Relaxed surfaces of NaK3Mo2O8 (P-3m1)

Miller indices refer to the conventional cell with roughly a = 6.0 Å, c = 7.7 Å. A slab's termination, or an adsorbate's site, needn't be the most stable one. Unless it was free, the lattice is the bulk crystal's, which may come from another functional.

A (01-11) slab (18 K, 12 Mo, 6 Na and 48 O atoms), relaxed in r2SCAN+rVV10 with the first 34 atoms held:
84
Lattice="9.6134 0 0 3.6561 11.2794 0 0 0 28.4691" pbc="T T F"
K 0.949 2.808 12.029
K 2.777 8.448 12.029
K 6.635 0.966 12.11
K 8.463 6.605 12.11
K 4.535 4.762 12.192
K 6.363 10.402 12.192
O 9.367 0.08 12.313
O 11.195 5.72 12.313
O 8.586 3.449 13.438
O 10.414 9.089 13.438
Mo 1.937 5.604 14.044
Mo 3.765 11.244 14.044
O 5.804 2.856 14.117
O 6.681 5.562 14.117
O 7.632 8.495 14.117
O 8.509 11.201 14.117
Na 3.656 1.931 14.235
Na 5.484 7.571 14.235
O 1.508 1.006 14.352
O 2.459 3.94 14.352
Mo 7.203 3.897 14.425
O 3.336 6.646 14.352
Mo 9.031 9.537 14.425
O 4.287 9.58 14.352
O 8.34 0.413 15.031
O 10.168 6.053 15.031
O 7.559 3.782 16.156
O 9.387 9.422 16.156
K 4.605 4.739 16.278
K 6.434 10.379 16.278
K 6.363 1.054 16.44
K 10.291 2.897 16.359
K 8.191 6.693 16.44
K 12.119 8.536 16.359
K 8.668 6.442 7.941
K 6.883 1.067 7.959
O 9.234 9.426 7.955
O 7.431 3.848 8.094
K 6.753 10.272 8.417
O 4.615 1.402 8.953
O 6.599 7.424 8.986
Mo 9.734 9.311 9.65
Mo 7.911 3.716 9.784
O 11.077 10.432 9.936
O 2.009 0.922 9.995
O 2.937 3.64 9.956
O 9.316 4.777 10.026
O 3.91 6.606 9.972
O 10.225 7.645 9.99
O 4.744 9.351 9.977
Na 9.515 0.043 10.106
Mo 3.438 1.968 10.143
O 8.342 2.014 10.081
Na 1.838 5.648 10.055
Mo 5.296 7.67 10.155
O 8.351 9.758 10.652
O 6.631 4.204 10.883
O 3.996 1.803 11.82
O 5.825 7.513 11.841
O 3.316 1.988 16.628
O 5.145 7.699 16.649
O 2.51 5.298 17.586
O 4.445 11.023 17.817
Mo 3.844 1.832 18.314
Mo 5.703 7.533 18.326
Na 7.302 3.854 18.414
O 9.438 4.725 18.443
O 10.412 7.488 18.388
Na 9.239 9.458 18.364
O 4.396 0.151 18.492
O 8.529 1.856 18.479
O 5.23 2.896 18.497
O 6.204 5.862 18.514
O 7.131 8.579 18.474
O 11.333 10.349 18.533
Mo 10.842 5.786 18.686
Mo 9.02 0.19 18.819
O 2.541 2.077 19.483
O 4.525 8.1 19.516
K 6.044 10.509 20.052
O 11.323 5.653 20.375
O 9.52 0.076 20.515
K 10.085 3.06 20.529
K 11.87 8.435 20.51

A (11-20) slab (12 K, 8 Mo, 4 Na and 32 O atoms), relaxed in r2SCAN+rVV10 with the first 24 atoms held:
56
Lattice="7.5677 0 0 0 10.2686 0 0 0 27.2977" pbc="T T F"
Na 0 0 12.167
K 3.784 0 12.167
O 6.047 1.78 12.167
K 1.116 3.423 12.167
O 3.627 3.423 12.167
Mo 5.384 3.423 12.167
Mo 2.183 6.846 12.167
O 3.941 6.846 12.167
K 6.451 6.846 12.167
O 1.521 8.488 12.167
O 6.047 4.244 13.589
O 1.521 6.025 13.589
O 1.521 0.89 13.709
O 6.047 9.378 13.709
Mo 2.183 1.711 15.131
O 3.941 1.711 15.131
K 6.451 1.711 15.131
O 1.521 3.354 15.131
Na 0 5.134 15.131
K 3.784 5.134 15.131
O 6.047 6.915 15.131
K 1.116 8.557 15.131
O 3.627 8.557 15.131
Mo 5.384 8.557 15.131
O 1.711 0.858 7.865
O 5.857 9.41 7.865
K 6.4 1.465 9.096
O 1.366 3.423 9.135
O 6.202 6.845 9.135
K 1.168 8.803 9.096
Mo 2.204 1.851 9.207
Mo 5.364 8.417 9.207
O 3.949 2.131 9.286
Na 0 5.134 9.321
O 3.619 8.137 9.286
K 3.784 5.134 9.503
O 1.587 0.993 10.648
O 5.981 9.275 10.648
O 6.033 4.265 10.743
O 1.535 6.003 10.743
O 1.535 0.869 16.555
O 5.981 4.141 16.65
O 1.587 6.128 16.65
O 6.033 9.4 16.555
K 3.784 0 17.795
Na 0 0 17.976
O 3.619 3.003 18.011
O 3.949 7.266 18.011
Mo 5.364 3.283 18.091
Mo 2.204 6.986 18.091
O 6.202 1.711 18.163
K 1.168 3.669 18.202
K 6.4 6.6 18.202
O 1.366 8.558 18.163
O 5.857 4.276 19.432
O 1.711 5.993 19.432

A (10-11) slab (18 K, 12 Mo, 6 Na and 48 O atoms), relaxed in r2SCAN+rVV10 with the first 30 atoms held:
84
Lattice="9.6134 0 0 -3.6561 11.2794 0 0 0 28.3063" pbc="T T F"
Na 5.957 1.931 12.029
Na 4.129 7.571 12.029
O 1.027 0.333 12.649
O 3.809 1.235 12.648
O -0.801 5.973 12.649
O 1.981 6.874 12.648
K 3.251 4.17 12.818
K 1.422 9.809 12.818
O 7.155 0.698 13.619
Mo 2.41 0.781 13.635
O 6.204 3.632 13.619
O 5.326 6.338 13.619
Mo 0.582 6.421 13.635
O 4.376 9.271 13.619
K -0.677 2.897 14.153
K -2.506 8.536 14.153
O 2.055 2.161 14.687
Mo 5.848 5.012 14.671
O 1.104 5.095 14.687
O 0.227 7.801 14.687
O -0.724 10.735 14.687
Mo 4.02 10.651 14.671
K 5.008 1.623 15.488
K 3.18 7.263 15.488
O 4.449 4.558 15.658
O 7.231 5.46 15.657
O 2.621 10.198 15.658
O 5.403 11.1 15.657
Na 2.301 3.862 16.278
Na 0.473 9.502 16.278
Na 0.051 0.144 8.048
O 5.113 4.809 8.042
O 0.973 10.531 8.292
O 3.799 11.219 8.276
K 6.847 2.683 8.407
K 5.152 7.506 8.526
O 2.414 4.092 8.868
Mo 2.478 10.369 9.146
O -2.608 9.841 9.168
O -0.697 4.232 9.36
Mo 4.047 4.397 9.389
O -1.581 7.19 9.548
O 2.938 8.674 9.457
O 0.57 1.606 9.586
K 1.015 6.372 9.988
K 3.089 0.697 10.077
O 4.783 2.993 10.219
Mo -1.982 8.687 10.371
Mo -0.051 3.025 10.464
O 4.079 5.791 10.504
O 2.295 11.191 10.709
K 6.869 5.286 11.194
O -0.606 9.335 11.27
K 5.001 10.999 11.268
O 8.126 2.473 11.351
O 6.256 8.307 11.426
O 1.097 3.724 11.608
O 5.333 7.708 16.699
O 0.175 3.125 16.88
K 1.429 0.433 17.038
O 7.037 2.097 17.036
O -1.696 8.96 16.956
K -0.439 6.147 17.112
O 4.136 0.242 17.597
O 2.351 5.642 17.802
Mo 6.481 8.408 17.842
Mo 8.413 2.746 17.936
O 1.647 8.44 18.087
K 3.342 10.735 18.23
K 5.415 5.061 18.318
O 5.86 9.827 18.72
O 3.492 2.758 18.849
O 8.011 4.242 18.758
Mo 2.384 7.036 18.918
O 7.128 7.201 18.946
O 9.038 1.592 19.138
Mo 3.952 1.064 19.16
O 4.017 7.34 19.439
K 1.278 3.927 19.78
K -0.417 8.75 19.899
O 2.632 0.214 20.031
O 5.457 0.902 20.014
Na 0.423 0.009 20.258
O 1.318 6.624 20.264

A (10-10) slab (12 K, 8 Mo, 4 Na and 32 O atoms), relaxed in r2SCAN+rVV10 with the first 28 atoms held:
56
Lattice="7.5677 0 0 0 11.8571 0 0 0 25.8286" pbc="T T F"
O 1.521 2.964 11.134
O 1.521 8.893 11.134
K 1.116 0 11.203
O 3.627 0 11.203
Mo 5.384 0 11.203
K 1.116 5.929 11.203
O 3.627 5.929 11.203
Mo 5.384 5.929 11.203
O 6.047 1.422 12.024
O 6.047 4.506 12.024
O 6.047 7.351 12.024
O 6.047 10.435 12.024
Na 0 2.964 12.914
K 3.784 2.964 12.914
Na 0 8.893 12.914
K 3.784 8.893 12.914
O 1.521 1.422 13.805
O 1.521 4.506 13.805
O 1.521 7.351 13.805
O 1.521 10.435 13.805
Mo 2.183 0 14.626
O 3.941 0 14.626
K 6.451 0 14.626
Mo 2.183 5.929 14.626
O 3.941 5.929 14.626
K 6.451 5.929 14.626
O 6.047 2.964 14.695
O 6.047 8.893 14.695
Na 0.105 5.929 7.966
K 3.543 0 8.311
O 1.372 4.32 8.638
O 1.372 7.537 8.638
O 1.411 1.486 8.757
O 1.411 10.371 8.757
O 3.87 2.798 9.335
O 3.87 9.059 9.335
O 5.948 0 9.534
Mo 2.108 2.932 9.456
Mo 2.108 8.926 9.456
K 6.403 2.884 9.613
O 6.075 5.929 9.559
K 6.403 8.973 9.613
K 1.165 2.884 16.215
K 1.165 8.973 16.215
O 1.62 0 16.295
O 1.492 5.929 16.269
Mo 5.46 2.932 16.373
Mo 5.46 8.926 16.373
O 3.698 2.798 16.494
O 3.698 9.059 16.494
O 6.157 1.486 17.072
O 6.157 10.371 17.072
O 6.196 4.32 17.191
O 6.196 7.537 17.191
K 4.024 0 17.518
Na 7.463 5.929 17.862
